Relaxed structures from a DFT study of these cases:
- an O vacancy near the interface of amorphous SiO2 on amorphous InGaZnO4
- an O vacancy with added 2 F near the interface of amorphous SiO2 on amorphous InGaZnO4

They can include metastable forms and reference structures, such as a clean host or a free molecule. Learned potentials proposed many of the starting structures, and made any amorphous part.

A periodic cell (F2Ga20In20O149Si35Zn20, charge +1, net moment 1 μB), relaxed in HSE06:
246
Lattice="11 0 0 0 11 0 0 0 26.3236" pbc="T T T"
O 6.955 4.559 0.091
Si 9.371 10.065 0.078
O 7.682 9.978 0.189
O 9.85 0.538 0.321
O 6.798 1.903 0.487
Zn 8.944 2.135 0.518
O 1.597 7.527 0.545
O 4.708 3.765 0.58
Zn 0.486 5.826 0.574
Ga 6.331 0.159 0.732
O 2.21 2.529 0.724
O 2.246 10.489 0.832
In 5.444 5.82 0.933
O 9.585 6.072 0.986
O 6.709 7.47 1.107
O 10.045 9.067 1.191
In 8.668 7.614 1.878
Ga 0.952 8.728 1.94
Zn 3.044 3.894 1.976
O 9.144 3.203 2.118
In 1.959 1.026 2.201
O 1.096 4.752 2.189
O 6.059 10.782 2.49
O 4.356 5.424 2.685
Zn 4.621 9.405 2.754
Ga 10.751 3.61 2.851
O 2.743 8.482 2.871
O 10.992 7.497 3.105
O 0.78 10.278 3.122
O 6.043 2.844 3.223
O 0.511 2.024 3.348
Zn 7.898 2.455 3.323
O 3.534 10.958 3.401
O 3.181 2.556 3.451
O 8.185 8.558 3.658
Ga 5.576 4.515 3.812
Zn 3.692 7.004 3.766
O 7.041 5.614 3.915
Zn 0.827 5.913 3.893
Zn 7.434 10.308 3.85
In 5.063 1.22 4.039
O 8.572 0.864 4.206
Ga 2.251 9.869 4.182
O 5.166 8.232 4.294
O 10.386 4.515 4.488
In 10.649 0.636 4.656
Zn 6.867 7.401 4.847
In 9.964 8.171 4.785
O 2.434 6.147 4.943
Ga 2.566 2.213 5.163
In 8.444 4.925 5.336
O 6.212 10.923 5.291
O 1.741 0.579 5.43
O 4.783 4.599 5.474
O 7.285 3.198 5.671
O 2.644 9.03 5.732
O 10.552 9.855 5.713
O 8.607 6.937 5.822
O 4.257 1.888 5.929
Zn 5.082 9.335 5.994
O 0.198 7.019 6.104
In 7.898 1.259 6.337
O 10.073 1.873 6.313
O 1.876 3.56 6.269
Zn 10.876 3.655 6.335
Ga 3.161 4.988 6.287
Ga 1.899 7.536 6.514
Ga 5.661 3.541 6.761
O 6.262 7.983 6.975
O 9.435 4.783 7.277
In 2.024 10.501 7.271
O 3.007 6.394 7.448
Ga 10.005 6.626 7.493
O 8.201 10.553 7.469
Zn 10.061 9.838 7.592
O 4.268 10.185 7.579
Ga 4.513 1.005 7.662
O 6.133 1.865 7.665
O 6.542 4.896 7.799
O 3.981 3.899 7.893
Ga 7.551 8.891 7.902
O 9.228 8.136 8.249
O 1.583 8.636 8.183
O 2.761 1.269 8.263
Zn 10.339 1.659 8.324
O 0.328 0.004 8.447
Ga 2.376 3.047 8.439
Zn 5.717 6.667 8.376
O 8.472 2.242 8.533
Ga 7.988 4.043 8.61
O 0.544 3.26 8.723
O 0.372 6.169 8.768
In 2.292 6.979 9.384
Ga 6.82 1.514 9.468
O 4.354 7.685 9.472
O 6.855 9.172 9.604
O 5.037 0.739 9.73
Ga 10.809 4.69 9.657
In 4.765 9.657 9.729
Zn 4.821 4.133 9.765
O 8.974 4.941 9.899
Zn 0.89 9.641 9.961
O 6.581 3.301 10.078
O 3.095 3.076 10.249
O 6.342 6.23 10.417
O 3.536 5.599 10.553
O 2.84 10.126 10.733
O 10.236 10.337 10.789
In 3.101 1.14 10.866
O 7.617 0.754 10.973
In 8.311 9.664 10.954
Ga 7.994 5.929 11.144
O 1.398 8.013 11.083
Ga 4.8 6.831 11.236
O 0.578 4.985 11.312
O 9.745 2.558 11.439
Zn 2.446 4.328 11.578
Ga 10.48 0.9 11.738
O 9.014 7.354 11.67
O 1.222 1.475 11.876
In 7.726 2.698 11.901
O 4.798 8.575 12.005
In 0.178 6.911 12.345
O 7.685 4.733 12.514
Zn 10.684 3.824 12.618
In 2.722 8.962 12.67
O 5.753 2.711 12.897
O 7.588 9.474 12.896
O 3.61 1.171 12.956
O 4.576 5.93 13.054
O 9.934 0.045 13.376
O 2.194 6.992 13.432
O 2.536 4.305 13.472
Ga 5.784 9.162 13.532
O 10.307 5.503 13.641
Zn 8.564 7.888 13.571
O 5.92 0.144 13.669
Si 5.02 1.479 13.688
In 6.023 4.593 13.716
O 10.468 8.406 13.693
O 1.387 10.239 13.748
Zn 7.912 0.22 13.767
In 1.718 1.514 13.919
Si 3.131 5.746 13.912
O 8.243 2.108 14.027
O 10.884 2.631 14.11
Si 10.843 9.902 14.133
O 6.676 7.695 14.42
O 4.114 9.177 14.477
Si 9.509 2.545 14.969
O 4.676 2.045 15.151
Si 9.854 5.458 15.188
O 8.724 6.637 15.398
O 9.191 4.033 15.531
O 6.454 5.242 15.524
O 3.525 5.748 15.489
Si 7.083 6.697 15.65
O 10.431 10.056 15.701
O 1.784 1.66 15.89
O 0.121 5.732 16.126
Si 4.094 9.541 16.072
O 9.702 1.543 16.212
O 5.427 10.428 16.307
O 7.947 10.68 16.431
O 2.732 10.278 16.483
Si 9.534 0.004 16.652
Si 4.829 2.246 16.76
O 4.499 3.775 16.993
Si 3.68 5.147 17
O 4.291 8.296 17.044
Si 2.369 0.76 17.059
O 6.318 1.706 17.149
O 6.751 7.324 17.087
Si 6.569 0.103 17.211
O 3.771 1.371 17.598
O 2.18 4.938 17.588
Si 0.683 5.554 17.617
Si 5.351 7.44 17.908
O 4.557 6.052 18.011
O 9.929 10.781 18.187
O 1.372 0.681 18.317
O 0.725 7.043 18.251
O 10.681 4.626 18.484
O 6.562 10.585 18.733
Si 10.956 0.679 19.072
O 10.258 2.124 19.187
O 5.815 8.125 19.302
F 5.313 2.836 19.634
O 2.707 8.179 19.613
Si 10.469 3.616 19.726
Si 1.265 7.454 19.701
Si 5.955 9.64 19.894
O 4.44 10.024 20.319
O 0.252 8.463 20.444
O 0.154 0.075 20.545
O 0.802 3.59 20.633
O 3.313 4.232 20.596
O 1.44 6.12 20.582
F 3.328 1.675 20.706
O 9.213 4.073 20.655
Si 4.254 2.937 20.78
O 5.263 5.575 20.756
Si 3.39 8.94 20.875
Si 1.851 4.682 21.132
O 6.816 9.797 21.239
Si 0.637 9.765 21.339
O 2.223 9.733 21.652
O 4.06 7.809 21.838
Si 4.981 6.504 22.082
O 4.978 2.966 22.199
Si 8.88 3.945 22.232
O 6.501 6.932 22.369
O 7.601 3.003 22.491
O 1.893 4.78 22.735
O 8.927 7.999 22.82
O 10.916 9.713 22.762
Si 6.861 10.346 22.779
O 6.186 0.807 22.933
O 8.566 5.39 22.936
O 10.219 3.432 22.975
Si 6.214 2.405 23.064
O 8.442 10.574 23.087
Si 7.876 6.841 23.178
O 4.354 5.618 23.298
Si 9.496 9.405 23.413
O 6.207 9.315 23.81
Si 2.934 5.102 23.915
Si 10.613 3.48 24.547
O 5.942 2.889 24.583
O 0.784 2.405 24.825
O 3.019 3.731 24.788
O 2.4 6.373 24.777
O 7.587 6.861 24.784
O 9.708 9.319 25.004
O 3.033 0.961 25.104
O 2.88 9.117 25.089
O 10.921 4.968 25.157
O 9.172 3.207 25.283
Si 2.293 2.401 25.427
In 8.741 5.282 25.647
In 6.249 8.455 25.622
Si 2.799 7.617 25.738
Si 3.231 10.52 25.877
Si 6.04 3.223 26.157
O 4.352 7.311 26.211
O 4.843 10.343 26.292

A periodic cell (F2Ga20In20O149Si35Zn20), relaxed in HSE06:
246
Lattice="11 0 0 0 11 0 0 0 26.3236" pbc="T T T"
Si 9.327 10.114 0.104
O 7.639 9.989 0.198
O 9.774 0.58 0.436
O 6.767 1.926 0.382
O 4.705 3.769 0.511
O 1.533 7.563 0.517
Zn 8.876 2.193 0.576
Ga 6.3 0.198 0.72
Zn 0.426 5.874 0.666
O 2.227 2.584 0.774
In 5.357 5.815 0.841
O 2.213 10.549 0.824
O 9.507 6.097 1.027
O 6.593 7.489 1.077
O 9.99 9.063 1.172
In 8.55 7.653 1.845
Ga 0.91 8.73 1.95
Zn 2.963 3.941 2.054
In 1.932 1.054 2.219
O 9.053 3.245 2.183
O 1.031 4.77 2.237
O 6.036 10.806 2.473
O 4.312 5.42 2.644
Zn 4.605 9.41 2.742
O 2.717 8.49 2.848
Ga 10.679 3.625 2.89
O 10.987 7.502 3.116
O 0.752 10.28 3.116
O 5.985 2.844 3.186
O 0.443 2.024 3.323
O 3.512 10.958 3.389
Zn 7.85 2.505 3.458
O 3.121 2.559 3.477
O 8.14 8.562 3.647
Zn 3.651 7.006 3.746
Ga 5.537 4.519 3.781
Zn 7.402 10.319 3.847
O 6.997 5.616 3.937
In 5.037 1.22 4.038
Zn 0.772 5.919 3.964
O 8.548 0.853 4.231
Ga 2.229 9.868 4.173
O 5.128 8.226 4.276
O 10.337 4.523 4.527
In 10.628 0.627 4.648
In 9.926 8.172 4.774
O 2.424 6.136 4.941
Zn 6.824 7.4 4.862
Ga 2.546 2.199 5.199
O 6.169 10.897 5.273
O 1.719 0.559 5.414
O 4.748 4.566 5.45
In 8.384 4.941 5.394
O 7.282 3.158 5.595
O 2.594 9.015 5.721
O 10.507 9.85 5.715
O 8.578 6.958 5.823
O 4.243 1.876 5.926
Zn 5.061 9.32 5.985
O 0.177 7.01 6.097
O 10.094 1.856 6.312
O 1.856 3.559 6.279
Ga 3.145 4.975 6.29
In 7.92 1.248 6.358
Zn 10.852 3.651 6.353
Ga 1.877 7.524 6.529
Ga 5.629 3.51 6.74
O 6.227 7.95 6.968
O 9.432 4.79 7.294
In 1.986 10.477 7.272
O 2.974 6.37 7.453
Ga 10.005 6.624 7.507
O 8.15 10.52 7.479
O 6.118 1.828 7.608
Zn 10.021 9.835 7.599
O 4.232 10.14 7.564
Ga 4.493 0.96 7.667
O 6.578 4.897 7.678
O 3.985 3.888 7.903
Ga 7.521 8.845 7.907
O 2.729 1.255 8.191
O 1.569 8.61 8.197
Zn 10.348 1.651 8.348
O 9.214 8.124 8.252
O 8.473 2.223 8.448
Zn 5.694 6.608 8.387
Ga 2.378 3.021 8.451
O 0.299 10.975 8.461
Ga 7.943 4.017 8.616
O 0.543 3.255 8.739
O 0.352 6.158 8.787
Ga 6.801 1.463 9.392
In 2.285 6.953 9.406
O 4.349 7.606 9.488
O 6.838 9.086 9.615
O 5.016 0.687 9.67
Ga 10.764 4.678 9.659
In 4.743 9.587 9.716
Zn 4.811 4.066 9.832
O 6.603 3.278 9.938
O 8.933 4.879 9.931
Zn 0.899 9.614 10.001
O 3.101 3.003 10.249
O 6.286 6.091 10.438
O 3.47 5.541 10.578
O 2.841 10.081 10.716
O 7.638 0.691 10.828
In 8.315 9.668 10.933
O 10.276 10.303 10.864
In 3.12 1.084 10.956
O 1.387 7.951 11.123
Ga 7.921 5.806 11.236
O 0.502 4.95 11.333
Ga 4.776 6.692 11.318
O 9.739 2.471 11.434
Zn 2.338 4.261 11.52
O 8.967 7.238 11.7
In 7.718 2.607 11.822
Ga 10.548 0.859 11.852
O 1.252 1.54 11.937
O 4.756 8.452 12.031
O 5.72 2.471 12.394
In 0.128 6.875 12.385
Zn 10.498 3.833 12.61
O 7.611 4.589 12.585
In 2.695 8.847 12.716
O 7.555 9.47 12.852
O 3.588 1.089 13.023
O 4.575 5.65 13.075
O 9.902 0.011 13.433
O 2.451 4.108 13.447
O 2.207 6.788 13.445
Ga 5.753 9.141 13.521
Si 5.075 1.504 13.553
Zn 8.499 7.869 13.551
O 5.886 0.099 13.713
O 10.258 5.48 13.698
O 10.388 8.354 13.726
O 1.354 10.091 13.681
Zn 7.873 0.171 13.869
In 1.875 2.015 13.924
In 5.964 4.173 13.907
Si 3.14 5.538 13.916
O 8.193 2.096 14.029
O 10.826 2.658 14.107
Si 10.84 9.849 14.138
O 6.659 7.696 14.401
O 4.077 9.055 14.47
O 5.008 2.52 14.783
Si 9.458 2.541 14.969
Si 9.788 5.45 15.243
O 6.388 5.242 15.542
O 3.515 5.438 15.496
O 8.661 6.619 15.458
O 9.144 4.011 15.58
Si 7.011 6.681 15.636
O 10.435 10.02 15.721
O 1.889 1.766 15.883
Si 4.008 9.488 16.04
O 9.682 1.52 16.194
O 0.053 5.746 16.188
O 5.362 10.343 16.264
O 7.893 10.676 16.276
O 2.636 10.255 16.354
Si 9.483 10.977 16.597
Si 2.312 0.72 16.987
O 6.632 7.368 17.047
Si 6.522 0.006 17.134
Si 3.654 4.987 17.056
O 4.143 8.279 17.084
O 6.25 1.595 17.244
O 4.407 3.591 17.298
O 2.131 4.889 17.604
O 3.687 1.11 17.724
Si 0.668 5.563 17.657
Si 4.858 2.175 17.847
Si 5.25 7.422 17.894
O 4.51 5.999 17.989
O 1.198 0.624 18.151
O 9.742 10.79 18.167
O 0.788 7.05 18.3
O 10.687 4.634 18.545
O 6.596 10.417 18.634
Si 10.843 0.65 19.001
O 10.221 2.121 19.216
O 5.713 8.065 19.319
F 5.104 2.146 19.425
F 6.103 4.273 19.675
Si 10.52 3.598 19.768
Si 1.353 7.381 19.768
O 2.777 8.144 19.751
Si 5.939 9.594 19.855
O 3.37 3.912 20.271
O 4.449 10.078 20.287
O 0.084 10.978 20.434
O 1.567 5.977 20.51
O 0.874 3.495 20.642
O 0.335 8.344 20.578
O 9.308 4.12 20.723
Si 4.902 4.225 20.695
Si 3.408 9.042 20.947
Si 2.05 4.526 20.992
O 4.763 5.793 21.04
O 6.801 9.78 21.203
Si 0.627 9.761 21.323
O 2.212 9.883 21.62
O 5.275 3.32 21.971
O 4.094 8.075 22.073
Si 8.986 4.022 22.296
Si 4.949 6.724 22.306
O 6.519 7.03 22.437
O 7.78 3.006 22.589
O 2.269 4.711 22.582
O 6.153 0.924 22.712
O 10.902 9.813 22.745
Si 6.826 10.441 22.705
O 8.945 8.089 22.831
Si 6.282 2.513 22.938
O 10.339 3.571 23.047
O 8.586 5.464 22.979
O 8.409 10.668 23.021
Si 7.907 6.931 23.214
Si 9.476 9.523 23.396
O 4.46 5.835 23.598
O 6.179 9.487 23.818
Si 2.987 5.185 23.933
O 5.88 2.898 24.466
Si 10.645 3.531 24.635
O 2.274 6.463 24.666
O 7.63 6.977 24.819
O 0.799 2.441 24.9
O 2.982 3.842 24.852
O 9.693 9.48 24.985
O 3.056 1.038 25.133
O 2.816 9.182 25.075
O 10.93 5.016 25.248
O 9.192 3.237 25.325
Si 2.316 2.475 25.48
In 8.732 5.326 25.647
In 6.182 8.518 25.592
Si 2.711 7.662 25.682
Si 3.201 10.57 25.877
Si 6.012 3.243 26.043
O 4.257 7.334 26.16
O 6.91 4.598 26.276
O 4.811 10.355 26.29

A periodic cell (F2Ga20In20O149Si35Zn20), relaxed in HSE06:
246
Lattice="11 0 0 0 11 0 0 0 26.3236" pbc="T T T"
O 6.947 4.546 0.029
O 4.799 10.3 0.012
Si 9.343 10.061 0.075
O 7.657 9.945 0.196
O 9.813 0.528 0.371
O 6.789 1.883 0.471
Zn 8.913 2.136 0.507
O 1.557 7.51 0.513
O 4.726 3.731 0.575
Zn 0.437 5.83 0.597
Ga 6.312 0.138 0.718
O 2.238 2.51 0.757
O 2.184 10.456 0.825
In 5.4 5.787 0.858
O 9.517 6.079 0.954
O 6.609 7.477 1.087
O 10.02 9.047 1.176
In 8.575 7.626 1.802
Ga 0.937 8.723 1.899
Zn 3.034 3.88 1.986
O 9.122 3.192 2.125
In 1.936 1.003 2.201
O 1.068 4.734 2.198
O 6.046 10.777 2.487
O 4.337 5.404 2.66
Zn 4.615 9.382 2.713
O 2.749 8.463 2.844
Ga 10.729 3.591 2.855
O 0.022 7.484 3.092
O 0.763 10.254 3.122
O 6.025 2.821 3.234
Zn 7.876 2.426 3.307
O 0.493 2.005 3.352
O 3.515 10.936 3.386
O 3.164 2.542 3.468
O 8.162 8.539 3.621
Zn 3.684 6.984 3.743
Ga 5.548 4.498 3.792
Zn 7.418 10.292 3.839
O 7.014 5.591 3.912
Zn 0.822 5.896 3.885
In 5.038 1.198 4.036
O 8.554 0.847 4.209
Ga 2.244 9.827 4.156
O 5.152 8.221 4.293
O 10.367 4.495 4.496
In 10.632 0.613 4.654
In 9.949 8.145 4.736
Zn 6.854 7.387 4.817
O 2.427 6.136 4.94
Ga 2.541 2.192 5.172
In 8.421 4.906 5.322
O 6.2 10.905 5.29
O 1.715 0.56 5.431
O 4.759 4.576 5.464
O 7.269 3.181 5.688
O 2.615 9.014 5.723
O 10.489 9.831 5.699
O 8.588 6.925 5.796
O 4.235 1.865 5.931
Zn 5.077 9.318 5.995
O 0.177 7.008 6.089
In 7.879 1.235 6.334
O 10.056 1.843 6.324
O 1.851 3.546 6.277
Zn 10.845 3.63 6.333
Ga 3.142 4.971 6.287
Ga 1.88 7.516 6.503
Ga 5.636 3.519 6.752
O 6.242 7.974 7.001
O 9.408 4.773 7.271
In 1.99 10.48 7.266
O 2.992 6.38 7.447
Ga 9.978 6.616 7.47
O 8.166 10.546 7.505
Zn 10.027 9.814 7.579
O 4.245 10.162 7.578
Ga 4.476 0.985 7.667
O 6.101 1.841 7.657
O 6.506 4.882 7.797
O 3.954 3.881 7.894
Ga 7.524 8.879 7.941
O 2.718 1.251 8.238
O 9.204 8.114 8.244
O 1.558 8.619 8.176
Zn 10.308 1.635 8.346
Ga 2.346 3.025 8.435
Zn 5.673 6.646 8.371
O 8.443 2.237 8.528
O 0.29 10.971 8.455
Ga 7.954 4.032 8.604
O 0.514 3.244 8.741
O 0.349 6.155 8.752
Ga 6.78 1.504 9.443
In 2.257 6.979 9.38
O 4.33 7.664 9.485
Ga 10.771 4.689 9.645
O 6.84 9.149 9.649
O 4.989 0.729 9.722
In 4.741 9.642 9.731
Zn 4.786 4.111 9.772
O 8.938 4.939 9.888
Zn 0.863 9.652 9.992
O 6.545 3.282 10.076
O 3.068 3.052 10.246
O 6.294 6.176 10.438
O 3.466 5.586 10.56
O 2.82 10.118 10.739
O 7.544 0.731 10.941
In 3.08 1.127 10.924
O 10.238 10.373 10.857
In 8.294 9.711 10.997
Ga 7.961 5.914 11.147
O 1.366 7.997 11.091
Ga 4.755 6.792 11.246
O 0.487 4.985 11.331
O 9.689 2.518 11.457
Zn 2.333 4.311 11.526
O 8.973 7.341 11.682
Ga 10.517 0.915 11.856
O 1.229 1.576 11.936
In 7.671 2.625 11.907
O 4.763 8.527 12.025
In 0.131 6.927 12.371
O 7.721 4.686 12.511
Zn 10.433 3.903 12.606
In 2.694 8.915 12.695
O 5.753 2.711 12.916
O 7.563 9.491 12.938
O 3.601 1.234 12.994
O 4.545 5.801 13.038
O 9.912 0.052 13.443
O 2.177 6.866 13.411
O 2.494 4.174 13.461
Ga 5.759 9.147 13.542
Zn 8.529 7.885 13.588
O 5.892 0.143 13.697
Si 5.017 1.492 13.729
O 10.246 5.55 13.698
O 10.412 8.404 13.723
O 1.374 10.155 13.682
In 6.077 4.574 13.75
In 1.82 2.039 13.921
Si 3.117 5.637 13.908
Zn 7.894 0.181 13.956
O 8.202 2.104 14.063
O 10.809 2.731 14.1
Si 10.862 9.899 14.146
O 6.647 7.646 14.392
O 4.1 9.119 14.484
Si 9.464 2.574 14.995
O 4.69 2.101 15.18
Si 9.804 5.483 15.254
O 3.525 5.614 15.47
O 8.68 6.661 15.48
O 9.124 4.054 15.566
O 6.429 5.242 15.563
Si 7.036 6.708 15.681
O 10.469 10.06 15.724
O 1.766 1.745 15.871
Si 4.048 9.542 16.066
O 9.703 1.554 16.213
O 0.073 5.735 16.187
O 5.417 10.388 16.281
O 7.942 10.686 16.336
O 2.686 10.317 16.384
Si 9.536 0.009 16.635
Si 4.834 2.225 16.817
Si 2.329 0.785 17.004
Si 3.663 5.09 17.023
O 6.322 1.658 17.149
O 4.531 3.753 17.092
O 6.645 7.383 17.073
O 4.186 8.33 17.091
Si 6.564 0.058 17.188
O 2.151 4.87 17.539
O 3.748 1.32 17.566
Si 0.682 5.53 17.666
Si 5.262 7.464 17.936
O 4.487 6.066 18.004
O 1.304 0.67 18.233
O 9.851 10.792 18.183
O 0.799 7.017 18.293
O 10.704 4.588 18.534
O 6.587 10.501 18.686
Si 10.927 0.649 19.063
O 10.254 2.093 19.264
O 5.749 8.118 19.33
O 2.774 8.16 19.695
F 5.162 2.356 19.83
Si 10.521 3.589 19.799
F 6.298 4.342 19.789
Si 1.382 7.341 19.761
Si 5.937 9.644 19.9
O 3.311 3.754 20.232
O 4.438 10.058 20.347
Si 4.956 3.83 20.546
O 1.639 5.943 20.48
O 0.166 10.929 20.469
O 0.344 8.284 20.574
O 0.842 3.521 20.694
O 9.278 4.099 20.72
Si 2.108 4.479 20.985
O 4.668 5.515 20.978
Si 3.429 8.952 20.956
O 6.826 9.8 21.225
Si 0.655 9.678 21.351
O 2.231 9.743 21.697
O 4.127 7.901 21.974
O 5.234 3.308 22.104
Si 4.945 6.496 22.16
Si 8.962 3.955 22.29
O 6.518 6.873 22.303
O 7.772 2.936 22.609
O 2.25 4.668 22.593
O 10.879 9.723 22.747
Si 6.821 10.412 22.745
O 6.144 0.877 22.809
O 8.893 8.016 22.818
Si 6.259 2.479 22.982
O 10.329 3.494 23.017
O 8.595 5.389 23.037
O 8.405 10.606 23.088
Si 7.848 6.846 23.163
Si 9.456 9.43 23.397
O 4.491 5.761 23.576
O 6.154 9.412 23.807
Si 3.037 5.099 23.91
O 5.927 2.835 24.549
Si 10.654 3.483 24.593
O 2.322 6.354 24.706
O 3.026 3.75 24.843
O 7.539 6.902 24.772
O 0.803 2.393 24.887
O 9.689 9.352 24.989
O 3.039 0.949 25.137
O 2.839 9.104 25.074
O 10.937 4.97 25.205
O 9.199 3.202 25.293
Si 2.322 2.405 25.454
In 8.725 5.288 25.573
In 6.168 8.444 25.564
Si 2.741 7.581 25.678
Si 3.193 10.491 25.881
Si 6.039 3.198 26.105
O 4.285 7.285 26.183

A periodic cell (F2Ga20In20O149Si35Zn20, charge +2), relaxed in HSE06:
246
Lattice="11 0 0 0 11 0 0 0 26.3236" pbc="T T T"
Si 9.345 9.991 0.007
O 9.833 0.478 0.086
O 6.987 4.529 0.15
O 7.658 9.936 0.141
O 6.816 1.87 0.481
Zn 8.985 2.078 0.452
O 4.715 3.745 0.521
Zn 0.459 5.833 0.599
O 1.557 7.556 0.586
Ga 6.334 0.128 0.724
O 2.211 2.538 0.751
In 5.44 5.791 0.94
O 9.561 6.095 0.945
O 2.332 10.529 0.86
O 6.726 7.424 1.053
O 10.012 9.082 1.193
In 8.656 7.607 1.898
Zn 3.005 3.91 2.019
Ga 0.902 8.708 1.997
O 9.171 3.138 2.054
In 1.986 1.026 2.238
O 1.071 4.754 2.198
O 6.034 10.749 2.473
O 4.336 5.394 2.677
Ga 10.74 3.587 2.848
Zn 4.588 9.394 2.791
O 2.698 8.471 2.904
O 10.921 7.474 3.114
O 0.766 10.279 3.12
Zn 7.89 2.427 3.247
O 6.037 2.829 3.208
O 0.512 2.013 3.358
O 3.527 10.945 3.449
O 3.176 2.55 3.469
O 8.149 8.547 3.665
Ga 5.565 4.494 3.818
Zn 3.661 6.983 3.772
O 7.025 5.6 3.901
Zn 0.775 5.902 3.932
Zn 7.413 10.302 3.851
In 5.059 1.219 4.057
O 8.554 0.862 4.185
Ga 2.22 9.868 4.214
O 5.137 8.206 4.298
O 10.348 4.489 4.477
In 10.627 0.632 4.662
In 9.916 8.16 4.811
O 2.405 6.125 4.942
Zn 6.835 7.381 4.858
Ga 2.554 2.2 5.183
In 8.415 4.906 5.341
O 6.196 10.909 5.29
O 1.723 0.568 5.442
O 4.766 4.593 5.474
O 7.249 3.192 5.68
O 10.562 9.839 5.703
O 8.573 6.916 5.83
O 2.635 9.017 5.751
O 4.247 1.883 5.942
Zn 5.053 9.32 6
O 0.175 7 6.104
In 7.876 1.259 6.334
O 10.046 1.864 6.314
O 1.855 3.55 6.275
Zn 10.856 3.642 6.343
Ga 3.141 4.98 6.29
Ga 1.872 7.529 6.526
Ga 5.639 3.535 6.772
O 6.246 7.978 6.969
O 9.419 4.77 7.278
In 2.02 10.492 7.288
O 2.987 6.386 7.448
O 8.208 10.538 7.43
Ga 9.995 6.607 7.509
Zn 10.063 9.827 7.585
O 4.258 10.181 7.59
Ga 4.505 1 7.678
O 6.122 1.859 7.681
O 6.527 4.889 7.809
O 3.964 3.894 7.894
Ga 7.543 8.889 7.883
O 9.218 8.128 8.242
O 1.562 8.625 8.192
O 2.752 1.263 8.275
Zn 10.321 1.647 8.33
Ga 2.361 3.04 8.445
Zn 5.718 6.665 8.378
O 0.317 10.997 8.448
O 8.458 2.236 8.548
Ga 7.979 4.039 8.614
O 0.53 3.247 8.729
O 0.365 6.155 8.777
In 2.29 6.969 9.388
Ga 6.807 1.518 9.488
O 4.35 7.684 9.469
O 6.856 9.197 9.583
O 5.031 0.738 9.749
Ga 10.807 4.675 9.672
In 4.763 9.655 9.737
Zn 4.81 4.129 9.763
O 8.972 4.932 9.904
Zn 0.886 9.635 9.965
O 6.57 3.308 10.092
O 3.086 3.075 10.251
O 6.362 6.26 10.411
O 3.549 5.597 10.559
O 2.832 10.127 10.738
O 10.245 10.346 10.801
In 3.095 1.141 10.874
In 8.319 9.674 10.921
O 7.619 0.77 10.997
Ga 8.008 5.947 11.139
O 1.403 8.009 11.085
Ga 4.812 6.837 11.227
O 0.588 4.984 11.319
O 9.758 2.565 11.454
Zn 2.454 4.327 11.584
O 9.038 7.364 11.664
Ga 10.493 0.907 11.751
O 1.231 1.481 11.905
In 7.738 2.732 11.898
O 4.81 8.586 11.993
In 0.182 6.913 12.346
O 7.694 4.76 12.518
Zn 10.713 3.818 12.633
In 2.728 8.967 12.66
O 5.769 2.733 12.934
O 7.596 9.486 12.861
O 3.619 1.177 12.96
O 4.598 5.954 13.055
O 9.952 0.051 13.394
O 2.206 7.003 13.439
O 2.559 4.317 13.478
Ga 5.807 9.175 13.511
O 10.309 5.506 13.64
Zn 8.58 7.916 13.554
O 5.938 0.155 13.671
Zn 7.928 0.253 13.684
Si 5.03 1.484 13.687
In 6.046 4.625 13.729
O 10.479 8.41 13.712
O 1.403 10.239 13.768
Si 3.151 5.761 13.901
In 1.732 1.501 13.951
O 8.265 2.13 14.027
O 10.911 2.638 14.137
Si 10.857 9.906 14.152
O 6.728 7.73 14.435
O 4.14 9.177 14.46
Si 9.525 2.555 14.979
O 4.654 2.004 15.161
Si 9.879 5.466 15.19
O 8.764 6.647 15.441
O 6.469 5.286 15.542
O 3.557 5.756 15.482
O 9.221 4.044 15.555
Si 7.126 6.73 15.666
O 10.458 10.068 15.725
O 1.768 1.629 15.94
O 0.181 5.737 16.094
Si 4.12 9.526 16.05
O 9.696 1.554 16.227
O 5.452 10.405 16.318
O 2.768 10.264 16.48
O 7.974 10.659 16.483
Si 9.553 0.015 16.667
Si 4.841 2.226 16.752
O 4.534 3.764 16.986
Si 3.739 5.148 16.974
O 4.294 8.265 17.014
Si 2.397 0.728 17.082
O 6.787 7.366 17.107
Si 6.587 0.091 17.217
O 6.329 1.695 17.155
O 3.789 1.372 17.626
O 2.245 4.951 17.602
Si 0.761 5.592 17.573
Si 5.369 7.452 17.89
O 4.621 6.036 18.005
O 0.833 7.091 18.189
O 9.958 10.82 18.21
O 1.455 0.574 18.383
O 10.751 4.716 18.487
O 6.545 10.594 18.75
Si 0.017 0.675 19.085
O 10.449 2.178 19.139
O 5.752 8.134 19.319
F 5.367 3.041 19.589
Si 1.315 7.583 19.621
O 2.757 8.299 19.598
Si 10.601 3.659 19.684
Si 5.952 9.647 19.906
O 0.256 8.559 20.326
O 4.468 10.097 20.405
O 1.003 3.708 20.55
O 0.118 0.14 20.603
O 9.352 4.043 20.643
O 1.519 6.295 20.602
F 3.261 1.992 20.653
O 4.531 5.538 20.728
Si 4.412 3.015 20.804
O 3.532 4.506 20.789
Si 3.379 9.03 20.909
Si 1.818 4.885 21.202
O 6.848 9.768 21.229
Si 0.591 9.792 21.337
O 2.18 9.787 21.667
O 4.018 7.877 21.887
Si 4.814 6.509 22.126
O 5.144 2.984 22.181
Si 8.958 3.891 22.205
O 6.4 6.695 22.166
O 7.732 2.865 22.44
O 8.783 7.92 22.737
O 10.844 9.575 22.727
O 1.86 4.878 22.776
O 8.522 5.32 22.849
Si 6.848 10.277 22.782
O 6.188 0.756 22.955
O 10.311 3.453 22.963
Si 6.348 2.344 23.089
Si 7.749 6.733 23.074
O 8.416 10.496 23.139
O 4.294 5.626 23.368
Si 9.427 9.27 23.396
O 6.161 9.193 23.735
Si 2.874 5.133 24.015
O 6.054 2.899 24.566
Si 10.619 3.486 24.561
O 7.427 6.74 24.669
O 2.977 3.729 24.791
O 2.351 6.402 24.845
O 0.768 2.396 24.864
O 9.64 9.113 24.983
O 3.035 0.978 25.094
O 2.856 9.13 25.108
O 9.154 3.218 25.236
O 10.924 4.972 25.161
Si 2.277 2.392 25.464
In 8.709 5.294 25.628
In 6.214 8.43 25.607
Si 2.769 7.653 25.802
Si 3.254 10.538 25.873
Si 6.078 3.204 26.167
O 4.879 10.342 26.202
O 4.318 7.316 26.254
